Relaxed point defects in GaAlTe2 (P63mc)

Each is one defect in a periodic cell, named by the atoms that it adds and removes. Nearby atoms may have rearranged, and its site needn't be the most stable one. Unless it was free, the lattice is the bulk crystal's, which may come from another functional.

One interstitial Ga atom (Al14Ga15Te28, charge -2, atomic moments summing to 0.4 μB), relaxed in r2SCAN+rVV10:
57
Lattice="8.1553 7.0627 0 -2.0388 10.5941 0 0 0 17.0559" pbc="T T T"
Te 1.893 6.066 1.623
Te 3.865 9.604 1.748
Te -0.169 9.691 1.684
Te 5.983 13.157 1.656
Te -0.208 2.542 1.776
Te 5.973 6.104 1.776
Te 1.749 13.229 1.929
Al -0.112 7.355 2.946
Al 3.92 14.285 2.898
Al 3.853 7.228 2.972
Al 8.007 7.265 3.038
Al 1.85 10.835 2.987
Al 5.918 10.846 2.955
Al 1.286 4.093 3.329
Ga -0.01 5.891 4.912
Ga 4.173 14.291 5.348
Ga 5.767 10.714 5.408
Ga 3.886 7.112 5.455
Ga 8.041 7.205 5.519
Ga 1.857 10.625 5.461
Ga 2.064 3.555 5.592
Te -0.281 2.547 6.679
Te 5.991 5.995 6.703
Te 2.214 12.996 6.696
Te 6.104 13.047 6.651
Te 1.939 5.937 6.806
Te 3.857 9.443 6.757
Te -0.147 9.554 6.826
Ga -0.122 12.043 8.203
Te 2.16 8.087 10.231
Te 4.252 11.683 10.18
Te 4.218 4.586 10.341
Te 6.313 8.104 10.253
Te 6.253 15.161 10.348
Te 0.148 4.509 10.355
Te 0.386 11.479 10.957
Al 4.231 7.027 11.54
Al 2.208 3.43 11.64
Al 0.179 6.904 11.556
Al -1.925 10.443 11.618
Al 6.15 10.431 11.555
Al 4.208 13.957 11.569
Al 3.09 9.973 11.893
Ga 0.14 6.969 14.039
Ga 4.184 7.004 14.021
Ga 6.17 10.531 14.032
Ga 2.166 3.507 14.096
Ga -1.981 10.519 14.072
Ga 2.219 10.49 14.134
Ga 4.184 14.007 14.058
Te 0.079 4.632 15.33
Te 4.216 4.647 15.347
Te 6.183 8.191 15.328
Te 0.102 11.694 15.279
Te 6.226 15.215 15.291
Te 2.14 8.107 15.376
Te 4.213 11.719 15.43

One interstitial Al atom (Al15Ga14Te28, charge +1), relaxed in r2SCAN+rVV10:
57
Lattice="8.1553 7.0627 0 -2.0388 10.5941 0 0 0 17.0559" pbc="T T T"
Te -0.052 2.389 1.715
Te 2.041 5.887 1.724
Te 6.097 5.928 1.736
Te -0.024 9.389 1.676
Te 2.056 12.976 1.696
Te 6.098 12.98 1.703
Te 4.032 9.428 1.753
Al 0.021 0.032 2.948
Al 2.024 3.509 2.944
Al -0.014 7.053 2.957
Al 4.049 7.076 2.996
Al 1.944 10.634 2.951
Al 6.057 10.638 2.95
Al 4.069 14.166 2.964
Al -0.029 11.765 4.713
Ga -0.062 7.079 5.442
Ga 6.107 10.665 5.42
Ga 4.064 14.112 5.447
Ga 2.029 3.783 5.458
Ga 7.898 6.937 5.464
Ga 4.052 7.072 5.486
Ga 2.214 10.464 5.47
Te 0.005 2.353 6.664
Te -0.036 9.461 6.706
Te 2.009 12.912 6.696
Te 1.997 6.004 6.839
Te 4.205 9.403 6.814
Te 6.101 12.972 6.772
Te 5.992 5.816 6.859
Te 0.014 4.683 10.284
Te 4.091 4.679 10.292
Te 2.056 8.233 10.293
Te 6.139 8.222 10.297
Te 0.019 11.756 10.286
Te 4.091 11.759 10.285
Te 6.14 15.285 10.289
Al 2.058 3.509 11.549
Al 0.029 7.037 11.541
Al 4.103 7.04 11.539
Al -2.006 10.575 11.545
Al 2.064 10.585 11.547
Al 6.137 10.58 11.545
Al 4.108 14.108 11.544
Ga 2.068 3.513 14.026
Ga 0.025 7.048 14.019
Ga 4.109 7.048 14.018
Ga -2.012 10.583 14.021
Ga 2.062 10.58 14.023
Ga 6.147 10.579 14.023
Ga 4.105 14.114 14.021
Te 0.019 4.698 15.288
Te 4.092 4.698 15.29
Te 2.055 8.224 15.282
Te 6.134 8.227 15.29
Te 0.012 11.756 15.296
Te 4.092 11.758 15.283
Te 6.131 15.295 15.286

One interstitial Al atom (Al15Ga14Te28, charge +3), relaxed in r2SCAN+rVV10:
57
Lattice="8.1553 7.0627 0 -2.0388 10.5941 0 0 0 17.0559" pbc="T T T"
Te 4.045 9.41 1.725
Te 6.134 12.915 1.736
Te 2.061 12.972 1.742
Te 2.047 5.88 1.753
Te 0.016 2.241 1.873
Te 6.212 5.948 1.882
Te -0.089 9.457 1.87
Al 2.086 3.548 3.039
Al -0.014 7.001 3.035
Al 4.028 7.107 3.047
Al 2.052 10.642 3.02
Al 6.051 10.573 3.016
Al 4.116 14.082 3.023
Al -2.037 10.59 3.342
Ga 2.002 3.512 5.529
Ga -0.012 7.09 5.522
Ga 4.092 7.055 5.537
Ga 2.003 10.57 5.51
Ga 6.125 10.564 5.504
Ga 4.075 14.161 5.51
Ga 8.149 7.058 5.783
Te 2.037 5.88 6.748
Te 2.049 12.942 6.728
Te 6.115 12.934 6.73
Te 4.077 9.426 6.753
Te -0.006 2.409 6.87
Te 6.07 5.848 6.877
Te 0.054 9.381 6.871
Te 6.06 8.271 10.231
Te 0.063 11.804 10.225
Te 6.126 15.224 10.223
Te 2.044 8.224 10.338
Te 4.083 11.771 10.344
Te 0.003 4.713 10.356
Te 4.074 4.699 10.35
Al -2.029 10.585 11.261
Al 2.037 10.589 11.549
Al 2.041 3.502 11.564
Al 0.001 7.077 11.573
Al 4.106 7.062 11.562
Al 6.128 10.572 11.561
Al 4.106 14.134 11.553
Ga -2.034 10.593 13.707
Ga 2.124 10.525 14.048
Ga 1.99 3.595 14.061
Ga 4.059 6.986 14.061
Ga 0.104 7.079 14.07
Ga 6.146 10.688 14.057
Ga 4.007 14.095 14.052
Te 6.213 8.195 15.21
Te -0.093 11.7 15.201
Te 6.104 15.416 15.212
Te -0.01 4.75 15.388
Te 4.046 4.677 15.371
Te 2.087 8.24 15.396
Te 4.077 11.776 15.37
Al 6.116 17.654 16.973

One interstitial Al atom (Al15Ga14Te28, charge -1), loosely relaxed in r2SCAN+rVV10:
57
Lattice="8.1553 7.0627 0 -2.0388 10.5941 0 0 0 17.0559" pbc="T T T"
Te 0.034 2.414 1.682
Te 0.082 9.325 1.717
Te 6.106 5.855 1.759
Te 2.11 12.941 1.814
Te 2.145 5.847 1.901
Te 3.999 9.441 1.94
Te 6.181 12.898 1.852
Al -1.957 10.604 2.875
Al 2.074 3.401 3.101
Al 0.074 7.015 3.065
Al 6.132 10.465 3.078
Al 4.142 14.12 3.054
Al 4.193 7.11 3.181
Al 1.821 10.701 3.2
Ga 6.693 7.759 4.809
Al -0.514 11.375 4.913
Ga 6.152 10.681 5.533
Ga 4.118 14.172 5.534
Ga 2.109 3.644 5.559
Ga -0.001 7.139 5.553
Ga 3.987 6.976 5.667
Ga 2.191 10.544 5.65
Te 0.062 2.291 6.729
Te 6.151 5.908 6.799
Te 0.019 9.498 6.812
Te 2.108 12.985 6.822
Te 4.241 9.399 6.885
Te 6.149 13.011 6.854
Te 1.93 5.934 6.979
Te 0.024 4.681 10.341
Te 4.114 4.697 10.325
Te 2.073 8.241 10.326
Te 6.158 8.223 10.343
Te 0.037 11.762 10.341
Te 4.112 11.761 10.333
Te 6.15 15.295 10.333
Al 2.086 3.522 11.593
Al 0.045 7.05 11.58
Al 4.117 7.049 11.582
Al -1.992 10.581 11.6
Al 2.086 10.585 11.598
Al 6.15 10.577 11.603
Al 4.12 14.113 11.591
Ga 2.082 3.522 14.07
Ga 4.124 7.045 14.061
Ga 0.045 7.053 14.062
Ga -1.999 10.585 14.076
Ga 2.087 10.576 14.076
Ga 6.163 10.58 14.081
Ga 4.117 14.11 14.072
Te 0.038 4.707 15.342
Te 4.107 4.697 15.343
Te 2.079 8.218 15.337
Te 0.034 11.762 15.341
Te 6.147 15.293 15.339
Te 6.143 8.223 15.35
Te 4.111 11.759 15.351

One interstitial Al atom (Al15Ga14Te28, charge -3), loosely relaxed in r2SCAN+rVV10:
57
Lattice="8.1553 7.0627 0 -2.0388 10.5941 0 0 0 17.0559" pbc="T T T"
Te 2.011 12.854 0.993
Te 4.175 9.274 1.746
Te -0.143 9.255 1.769
Te 0.018 2.25 1.935
Te 2.01 5.698 2.018
Te 6.078 12.917 1.977
Te 5.923 5.69 2.076
Al 2.004 10.707 2.557
Al 2.332 3.071 3.132
Al 6.097 10.545 3.113
Al 5.991 17.516 3.107
Al 0.041 7.012 3.249
Al 3.738 13.694 3.155
Al 3.887 7.075 3.276
Al 2.007 12.271 4.536
Ga 2.032 9.226 4.773
Ga 1.974 3.806 5.588
Ga 8.135 7.16 5.575
Ga 6.054 10.647 5.594
Ga 4.17 14.358 5.621
Ga -0.07 7.111 5.737
Ga 4.117 7.104 5.77
Te 0.035 9.572 6.733
Te -0.043 2.435 6.848
Te 3.967 9.558 6.783
Te 6.101 12.933 6.989
Te 2.033 13.154 6.966
Te 2.015 6.083 7.073
Te 6.221 6.066 7.064
Te 6.114 8.342 10.197
Te 6.138 15.344 10.245
Te 0.038 4.784 10.265
Te 4.102 4.773 10.27
Te 2.041 8.347 10.269
Te 0.017 11.845 10.258
Te 4.087 11.84 10.255
Al -0.009 0.066 11.45
Al 2.07 3.597 11.533
Al 0.032 7.133 11.523
Al 4.103 7.155 11.479
Al 2.065 10.686 11.545
Al 6.153 10.661 11.494
Al 4.106 14.183 11.524
Ga -0.01 0.073 13.919
Ga 2.063 3.597 14.013
Ga 0.018 7.141 14.003
Ga 4.105 7.152 13.956
Ga 2.065 10.681 14.025
Ga 6.154 10.673 13.96
Ga 4.1 14.195 14.007
Te 6.134 8.308 15.239
Te 0.013 4.783 15.279
Te 4.086 4.829 15.257
Te 2.055 8.308 15.275
Te -0.046 11.814 15.254
Te 4.13 11.828 15.281
Te 6.116 15.391 15.262

One interstitial Al atom (Al15Ga14Te28, charge -2, atomic moments summing to 0.4 μB), loosely relaxed in r2SCAN+rVV10:
57
Lattice="8.1553 7.0627 0 -2.0388 10.5941 0 0 0 17.0559" pbc="T T T"
Te 2.033 12.868 1.08
Te -0.125 9.269 1.741
Te 4.193 9.298 1.695
Te 0.069 2.292 1.947
Te 2.021 5.725 2.001
Te 5.94 5.74 2.041
Te 6.048 12.94 1.986
Al 2.03 10.652 2.581
Al 2.362 3.191 3.134
Al 6.108 10.549 3.087
Al 3.718 13.809 3.12
Al 6.021 17.542 3.074
Al 0.028 7.025 3.213
Al 3.893 7.123 3.236
Al 2.01 12.299 4.575
Ga 2.041 9.201 4.779
Ga -0.009 0.061 5.536
Ga 1.949 3.737 5.621
Ga 6.04 10.616 5.56
Ga 4.085 14.265 5.642
Ga -0.066 7.107 5.688
Ga 4.101 7.105 5.717
Te 0.046 9.554 6.716
Te -0.073 2.392 6.841
Te 3.965 9.541 6.784
Te 6.083 12.927 6.92
Te 2.012 6.044 7.015
Te 6.206 6.008 6.97
Te 1.991 13.12 7.032
Te 6.113 8.333 10.237
Te 0.032 4.788 10.275
Te 4.102 4.782 10.289
Te 2.043 8.339 10.281
Te 0.012 11.848 10.278
Te 4.093 11.839 10.272
Te 6.139 15.349 10.254
Al -0.002 0.06 11.476
Al 2.067 3.605 11.542
Al 0.03 7.136 11.539
Al 4.097 7.153 11.514
Al 2.064 10.68 11.547
Al 6.154 10.665 11.516
Al 4.109 14.187 11.533
Ga -0.008 0.062 13.945
Ga 2.063 3.608 14.019
Ga 0.018 7.14 14.017
Ga 4.106 7.15 13.989
Ga 2.064 10.672 14.023
Ga 6.17 10.662 13.984
Ga 4.099 14.2 14.012
Te -0.037 11.819 15.247
Te 0.018 4.786 15.297
Te 4.088 4.82 15.274
Te 2.053 8.312 15.289
Te 6.142 8.302 15.265
Te 4.131 11.828 15.264
Te 6.115 15.384 15.276

One interstitial Te atom (Al14Ga14Te29, charge +2), relaxed in r2SCAN+rVV10:
57
Lattice="8.1553 7.0627 0 -2.0388 10.5941 0 0 0 17.0559" pbc="T T T"
Te 6.091 5.836 1.559
Te 2.075 5.885 1.593
Te 0.035 9.357 1.587
Te 4.079 9.36 1.57
Te 2.075 12.918 1.606
Te 6.151 12.947 1.567
Te 0.031 2.325 1.656
Al 2.089 3.537 2.797
Al 2.053 10.557 2.812
Al 6.081 10.593 2.75
Al 4.11 14.096 2.842
Al 6.112 17.556 2.75
Al 0.021 7.015 2.859
Al 4.104 7.034 2.87
Ga 6.011 10.692 5.214
Ga 6.124 17.395 5.205
Ga 2.323 3.684 5.267
Ga 0.034 7.027 5.343
Ga 1.997 10.595 5.293
Ga 4.134 14.088 5.316
Ga 4.128 7.035 5.353
Te 0.127 2.315 6.013
Te 6.161 5.817 6.616
Te 0.032 9.392 6.605
Te 4.08 9.416 6.595
Te 2.115 12.91 6.608
Te 6.171 12.915 6.63
Te 2.092 5.893 6.66
Te 6.763 9.038 8.349
Te 4.076 4.72 10.441
Te 2.04 8.292 10.413
Te -0.028 11.808 10.427
Te 4.111 11.805 10.408
Te 6.111 15.348 10.417
Te 0.022 4.764 10.495
Te 6.13 8.271 11.066
Al 2.052 3.545 11.714
Al 0.011 7.132 11.695
Al 2.066 10.654 11.665
Al 4.103 14.152 11.694
Al 3.909 6.996 11.766
Al -1.855 10.51 11.828
Al 6.131 10.822 11.835
Ga 2.05 3.548 14.193
Ga 0.014 7.12 14.178
Ga 4.094 7.113 14.237
Ga 2.059 10.669 14.156
Ga 4.115 14.168 14.179
Ga -1.961 10.59 14.277
Ga 6.145 10.711 14.285
Te 4.085 4.739 15.412
Te 2.045 8.313 15.406
Te 6.148 8.291 15.413
Te 0.061 4.785 15.465
Te 0.039 11.815 15.479
Te 4.057 11.835 15.462
Te 6.129 15.303 15.487

One interstitial Te atom (Al14Ga14Te29, charge +4), relaxed in r2SCAN+rVV10:
57
Lattice="8.1553 7.0627 0 -2.0388 10.5941 0 0 0 17.0559" pbc="T T T"
Te 2.048 5.845 1.836
Te 4.063 9.391 1.822
Te 2.062 12.935 1.797
Te 6.129 12.911 1.824
Te 0.029 2.282 2.064
Te 6.164 5.892 2.063
Te -0.021 9.394 2.075
Al 3.99 7.097 3.148
Al 2.101 10.641 3.132
Al 6.036 10.588 3.125
Al 4.092 14.016 3.13
Al 2.147 3.538 3.159
Al -0.001 6.928 3.151
Al -2.032 10.566 3.444
Ga 2.039 3.491 5.646
Ga 4.097 7.035 5.639
Ga -0.002 7.077 5.636
Ga 2.002 10.576 5.62
Ga 6.142 10.566 5.611
Ga 4.064 14.127 5.622
Ga 6.115 17.633 5.873
Te 2.042 5.869 6.841
Te 4.079 9.416 6.821
Te 6.125 12.93 6.826
Te 0.006 2.389 6.948
Te 2.062 12.914 6.868
Te 6.076 5.831 6.955
Te 0.061 9.369 6.959
Te 6.029 8.297 10.127
Te 4.06 4.718 10.227
Te 0.074 11.834 10.155
Te 6.115 15.23 10.163
Te 0.001 4.718 10.267
Te 2.042 8.231 10.253
Te 4.087 11.784 10.252
Al -0.005 0.025 11.112
Al 2.046 10.596 11.443
Al 4.067 14.148 11.447
Al 2.049 3.54 11.481
Al 0 7.075 11.473
Al 4.099 7.056 11.458
Al 6.125 10.59 11.458
Ga 8.121 7.129 13.544
Ga 2.18 10.515 13.939
Ga 6.126 10.772 13.946
Ga 3.897 14.09 13.947
Ga 1.999 3.692 13.983
Ga 0.152 7.046 13.972
Ga 4.024 6.981 13.953
Te 6.092 15.392 14.941
Te 6.143 8.262 15.029
Te -0.051 11.744 14.979
Te -0.026 4.758 15.335
Te 2.085 8.255 15.312
Te 4.066 11.805 15.303
Te 4.037 4.721 15.352
Te -1.996 10.541 16.954

One interstitial Te atom (Al14Ga14Te29, charge -2), relaxed in r2SCAN+rVV10:
57
Lattice="8.1553 7.0627 0 -2.0388 10.5941 0 0 0 17.0559" pbc="T T T"
Te 2 13.312 1.259
Te -0.193 9.228 1.539
Te 4.21 9.193 1.513
Te 1.969 5.878 1.93
Te 0.044 2.363 1.956
Te 6.162 5.839 1.953
Te 5.98 12.845 1.952
Al 2.018 9.511 2.92
Al 2.262 3.415 3.061
Al 4.051 7.046 3.104
Al -0.106 7.065 3.103
Al 5.974 10.46 3.067
Al -1.944 10.551 3.072
Al 3.805 13.981 3.059
Te 2.015 11.622 4.282
Ga 2.015 9.291 5.447
Ga 5.957 10.457 5.539
Ga -1.912 10.585 5.542
Ga 2.185 3.572 5.564
Ga -0.182 7.05 5.581
Ga 4.136 7.007 5.605
Ga 3.872 14.121 5.576
Te 0.032 2.397 6.689
Te 5.949 12.824 6.738
Te 1.961 5.942 6.777
Te 6.247 5.889 6.811
Te -0.121 9.296 7.021
Te 4.133 9.253 7.042
Te 1.995 13.288 7.24
Te 0.018 4.852 10.274
Te 4.089 4.91 10.278
Te 2.04 8.39 10.307
Te 6.161 8.394 10.282
Te 0.02 11.925 10.285
Te 4.092 11.907 10.271
Te 6.104 15.423 10.332
Al 0.038 0.146 11.535
Al 2.078 3.699 11.534
Al 0.02 7.192 11.545
Al 4.117 7.242 11.546
Al 2.066 10.748 11.541
Al 6.143 10.745 11.535
Al 4.048 14.26 11.542
Ga 0.042 0.148 13.996
Ga 2.079 3.705 14.019
Ga 0.019 7.197 14.014
Ga 4.12 7.25 14
Ga 2.071 10.755 14.019
Ga 6.153 10.752 14.01
Ga 4.047 14.269 14.013
Te 6.098 15.436 15.246
Te 0.017 4.859 15.306
Te 4.083 4.926 15.293
Te 2.04 8.393 15.27
Te 6.169 8.394 15.274
Te 0.009 11.926 15.281
Te 4.105 11.914 15.298

One interstitial Te atom (Al14Ga14Te29, charge +3, atomic moments summing to 0.6 μB), relaxed in r2SCAN+rVV10:
57
Lattice="8.1553 7.0627 0 -2.0388 10.5941 0 0 0 17.0559" pbc="T T T"
Te 4.074 9.407 1.85
Te 6.117 12.936 1.818
Te 2.045 12.954 1.82
Te 2.044 5.872 1.857
Te 0.012 2.358 2.127
Te 6.121 5.916 2.084
Te -0.019 9.43 2.072
Al -0.02 6.954 3.148
Al 4.084 14.037 3.142
Al 2.144 3.567 3.196
Al 3.978 7.115 3.187
Al 6.024 10.636 3.17
Al 2.108 10.656 3.151
Al 8.142 7.071 3.416
Ga -0.019 7.062 5.631
Ga 2.022 10.582 5.632
Ga 6.115 10.597 5.644
Ga 4.071 14.11 5.628
Ga 2.058 3.499 5.672
Ga 4.079 7.054 5.668
Ga 6.108 17.636 5.843
Te 0.002 2.386 6.935
Te 6.077 5.833 6.944
Te 2.03 5.879 6.864
Te 0.053 9.373 6.936
Te 4.077 9.42 6.871
Te 2.071 12.913 6.896
Te 6.12 12.945 6.879
Te 6.036 8.288 10.142
Te -0.005 4.697 10.221
Te 4.057 4.723 10.197
Te 2.043 8.232 10.207
Te 0.067 11.83 10.158
Te 4.096 11.768 10.235
Te 6.116 15.235 10.181
Al -0.002 0.025 11.151
Al 0.025 7.047 11.441
Al 4.08 7.054 11.447
Al 2.055 10.582 11.419
Al 4.049 14.135 11.425
Al 2.046 3.553 11.463
Al 6.136 10.589 11.462
Ga 8.147 7.091 13.58
Ga 0.165 7.005 13.921
Ga 4.005 6.971 13.941
Ga 2.188 10.497 13.901
Ga 3.906 14.066 13.906
Ga 2.021 3.674 13.959
Ga 6.156 10.733 13.951
Te 6.106 15.314 14.882
Te 6.143 8.221 15.04
Te 0 11.723 14.96
Te -0.001 4.74 15.326
Te 4.057 4.702 15.326
Te 2.066 8.241 15.291
Te 4.076 11.777 15.264
Te -2 10.555 16.966

One interstitial Te atom (Al14Ga14Te29, charge -1, atomic moments summing to 0.6 μB), relaxed in r2SCAN+rVV10:
57
Lattice="8.1553 7.0627 0 -2.0388 10.5941 0 0 0 17.0559" pbc="T T T"
Te 2.002 13.236 1.327
Te -0.172 9.249 1.59
Te 4.19 9.211 1.554
Te 0.039 2.37 1.923
Te 6.157 5.84 1.901
Te 1.975 5.897 1.908
Te 5.981 12.853 1.911
Al 2.022 9.545 2.956
Al 2.212 3.456 3.057
Al -0.124 7.037 3.09
Al 4.077 7.024 3.094
Al 5.995 10.484 3.056
Al -1.984 10.571 3.061
Al 3.85 14.011 3.069
Te 2.026 11.757 4.233
Ga 2.026 9.207 5.408
Ga 5.977 10.493 5.522
Ga -1.948 10.616 5.528
Ga 2.141 3.616 5.559
Ga -0.19 7.032 5.575
Ga 4.168 6.998 5.601
Ga 3.929 14.175 5.585
Te 0.022 2.413 6.702
Te 1.983 5.971 6.797
Te 5.966 12.839 6.765
Te 6.25 5.908 6.858
Te -0.105 9.327 6.954
Te 4.124 9.288 6.991
Te 1.999 13.194 7.128
Te 0.016 4.845 10.276
Te 4.086 4.879 10.275
Te 2.04 8.382 10.315
Te 6.145 8.386 10.297
Te 0.012 11.917 10.298
Te 4.092 11.906 10.294
Te 6.115 15.419 10.327
Al 0.029 0.135 11.542
Al 2.069 3.688 11.543
Al 4.106 7.212 11.545
Al 2.06 10.741 11.55
Al 6.147 10.74 11.546
Al 4.062 14.263 11.549
Al 0.019 7.183 11.555
Ga 0.034 0.135 14.008
Ga 2.069 3.688 14.029
Ga 0.015 7.187 14.026
Ga 4.111 7.215 14.015
Ga 2.062 10.741 14.024
Ga 6.158 10.742 14.021
Ga 4.062 14.266 14.026
Te 0.018 4.849 15.32
Te 4.08 4.892 15.307
Te 2.042 8.381 15.277
Te 6.154 8.381 15.276
Te 0.004 11.913 15.287
Te 4.1 11.904 15.29
Te 6.104 15.433 15.27

Ga in place of one Te atom (Al14Ga15Te27, charge +1), relaxed in r2SCAN+rVV10:
56
Lattice="8.1553 7.0627 0 -2.0388 10.5941 0 0 0 17.0559" pbc="T T T"
Te 4.029 9.416 1.749
Te -0.056 2.45 1.844
Te 2.032 5.902 1.811
Te 6.1 5.937 1.824
Te -0.002 9.452 1.848
Te 2.053 12.977 1.797
Te 6.095 13.007 1.785
Al 2.046 3.549 3.047
Al 8.135 7.151 2.997
Al -0.02 7.071 3.056
Al 4.041 7.102 3.067
Al 2.054 10.63 3.057
Al 5.965 10.673 3.063
Al 4.071 14.179 3.063
Ga 2.2 3.38 5.541
Ga 0.018 6.951 5.536
Ga -1.941 10.415 5.49
Ga 2.07 10.587 5.537
Ga 5.944 10.562 5.542
Ga 4.168 14.157 5.549
Ga 4.066 7.026 5.551
Ga -0.086 2.461 6.082
Te 2.028 5.742 6.822
Te 0.032 9.391 6.814
Te 6.138 12.918 6.848
Te 6.183 5.991 6.856
Te 4.01 9.364 6.877
Te 2.152 12.953 6.86
Te -0.009 4.688 10.295
Te 4.082 4.707 10.318
Te 2.033 8.235 10.322
Te 6.127 8.25 10.307
Te -0.009 11.779 10.29
Te 4.074 11.769 10.317
Te 6.114 15.301 10.319
Al 2.044 3.53 11.56
Al 0.001 7.045 11.559
Al 4.093 7.064 11.561
Al -2.026 10.597 11.566
Al 2.035 10.597 11.558
Al 6.12 10.594 11.573
Al 4.086 14.121 11.572
Ga 0.007 0.006 14.044
Ga 2.046 3.532 14.039
Ga 0.005 7.05 14.038
Ga 4.096 7.071 14.04
Ga 2.038 10.597 14.038
Ga 6.132 10.59 14.05
Ga 4.085 14.131 14.046
Te 0 4.708 15.319
Te 4.07 4.719 15.305
Te 2.03 8.239 15.3
Te 6.116 8.243 15.323
Te -0.007 11.776 15.316
Te 4.075 11.77 15.298
Te 6.117 15.309 15.307

Ga in place of one Te atom (Al14Ga15Te27, charge +3), loosely relaxed in r2SCAN+rVV10:
56
Lattice="8.1553 7.0627 0 -2.0388 10.5941 0 0 0 17.0559" pbc="T T T"
Ga -0.289 2.408 0.227
Te 2.023 5.797 1.715
Te 6.234 5.924 1.727
Te 4.177 9.337 1.716
Te -0.006 9.494 1.749
Te 6.228 12.825 1.723
Te 2.029 12.978 1.735
Al 6.391 10.348 2.885
Al 4.18 14.085 2.935
Al 4.111 6.988 2.952
Al 0.016 7.068 2.964
Al 2.118 10.587 2.959
Al 0.021 0.093 3.064
Al 2.178 3.578 3.154
Ga 4.108 7.016 5.427
Ga 0.043 7.068 5.433
Ga 6.268 10.503 5.442
Ga 2.117 10.585 5.427
Ga 4.136 14.104 5.41
Ga 0.069 0.071 5.588
Ga 2.025 3.476 5.639
Te 4.176 9.388 6.644
Te 6.176 12.886 6.631
Te 2.08 5.892 6.73
Te 6.184 5.852 6.679
Te 0.097 9.402 6.707
Te 2.138 12.927 6.714
Te 0.042 2.343 6.909
Te -0.063 4.713 10.402
Te 4.027 4.725 10.415
Te 6.058 8.221 10.392
Te -0.047 11.758 10.396
Te 3.972 11.768 10.385
Te 6.07 15.264 10.391
Te 1.977 8.247 10.494
Al 1.994 3.521 11.619
Al 8.114 7.032 11.606
Al 6.037 10.595 11.584
Al 4.029 14.114 11.648
Al -0.059 7.03 11.683
Al 4.054 7.067 11.677
Al 1.966 10.617 11.702
Ga 2.011 3.524 14.099
Ga 6 10.643 14.058
Ga 4.023 14.135 14.129
Ga 6.08 17.622 14.087
Ga 3.923 7.013 14.177
Ga -0.075 7.169 14.183
Ga 2.038 10.587 14.213
Te 6.071 8.278 15.333
Te -0.077 4.667 15.359
Te 4.003 4.688 15.438
Te 6.022 15.329 15.449
Te 1.962 8.253 15.498
Te -0.146 11.817 15.458
Te 4.03 11.797 15.457

Ga in place of one Te atom (Al14Ga15Te27, charge -1), relaxed in r2SCAN+rVV10:
56
Lattice="8.1553 7.0627 0 -2.0388 10.5941 0 0 0 17.0559" pbc="T T T"
Te 2.045 5.876 1.795
Te 6.111 5.898 1.808
Te -0.004 9.422 1.816
Te 4.079 9.432 1.796
Te 2.035 12.947 1.785
Te 6.117 12.955 1.798
Te 0.004 2.359 1.946
Al 0 7.056 3.049
Al 4.058 14.129 3.047
Al 4.062 7.08 3.052
Al 2.033 10.601 3.056
Al 2.093 3.559 3.164
Al 6.061 10.634 3.155
Al 6.101 17.603 3.174
Ga 0.009 7.043 5.527
Ga 4.076 7.109 5.533
Ga 2.007 10.589 5.539
Ga 4.051 14.121 5.525
Ga 6.139 10.597 5.643
Ga 2.03 3.507 5.658
Ga 8.122 7.076 5.67
Ga -0.002 2.35 6.224
Te 2.077 5.902 6.788
Te 6.064 5.856 6.805
Te 0.007 9.373 6.794
Te 4.054 9.448 6.811
Te 2.08 12.913 6.823
Te 6.116 12.994 6.792
Te -0.004 4.692 10.263
Te 4.074 4.705 10.295
Te 2.04 8.244 10.296
Te 6.128 8.248 10.266
Te -0.011 11.779 10.27
Te 4.08 11.773 10.293
Te 6.115 15.305 10.295
Al 2.04 3.53 11.543
Al 0.008 7.05 11.532
Al 4.095 7.065 11.533
Al -2.031 10.598 11.542
Al 2.041 10.602 11.537
Al 6.127 10.592 11.542
Al 4.085 14.125 11.545
Ga 0.009 0.007 14.021
Ga 2.044 3.528 14.021
Ga 0.007 7.055 14.013
Ga 4.1 7.071 14.012
Ga 2.041 10.599 14.016
Ga 6.134 10.59 14.021
Ga 4.089 14.127 14.019
Te -0.001 4.711 15.301
Te 4.074 4.715 15.283
Te 2.037 8.239 15.281
Te 6.118 8.243 15.305
Te -0.005 11.773 15.301
Te 4.078 11.769 15.284
Te 6.115 15.309 15.289

Ga in place of one Te atom (Al14Ga15Te27, charge -3), loosely relaxed in r2SCAN+rVV10:
56
Lattice="8.1553 7.0627 0 -2.0388 10.5941 0 0 0 17.0559" pbc="T T T"
Te 1.999 12.966 1.842
Te -0.004 2.371 1.894
Te 2.034 5.856 1.893
Te 6.143 5.926 1.891
Te 4.11 9.45 1.882
Te -0.036 9.456 1.912
Te 6.124 12.918 1.903
Al -0.004 7.08 3.123
Al 4.058 7.081 3.116
Al 2.04 10.615 3.114
Al 4.049 14.131 3.082
Al 2.003 3.506 3.311
Al 8.13 7.13 3.332
Al 6.142 10.574 3.324
Ga 4.042 14.13 5.546
Ga 0.003 7.065 5.591
Ga 4.054 7.095 5.592
Ga 2.028 10.595 5.593
Ga -0.04 0.415 5.848
Ga 1.711 3.309 5.831
Ga 6.45 10.398 5.842
Te 2.052 5.879 6.792
Te 6.086 5.866 6.793
Te -0.008 9.408 6.788
Te 4.08 9.446 6.82
Te 2.065 12.937 6.815
Te 6.099 12.979 6.774
Ga 0.008 2.366 7.403
Te -0.007 4.698 10.081
Te 6.124 8.245 10.102
Te -0.012 11.787 10.087
Te 4.088 4.726 10.229
Te 2.013 8.234 10.215
Te 4.08 11.765 10.206
Te 6.121 15.293 10.21
Al 0.012 0.023 11.382
Al 2.021 3.525 11.379
Al 2.015 10.602 11.448
Al 6.154 10.583 11.386
Al 4.09 14.116 11.444
Al 0.005 7.006 11.457
Al 4.091 7.118 11.453
Ga 2.035 3.511 13.87
Ga 0.028 7.069 13.939
Ga 4.069 7.058 13.931
Ga -2.021 10.6 13.874
Ga 2.079 10.552 13.929
Ga 6.164 10.577 13.879
Ga 4.095 14.11 13.918
Te 0.015 4.691 15.204
Te 4.063 4.679 15.179
Te 6.129 8.234 15.193
Te 0.005 11.762 15.183
Te 4.118 11.756 15.193
Te 6.105 15.322 15.196
Te 2.045 8.228 15.28
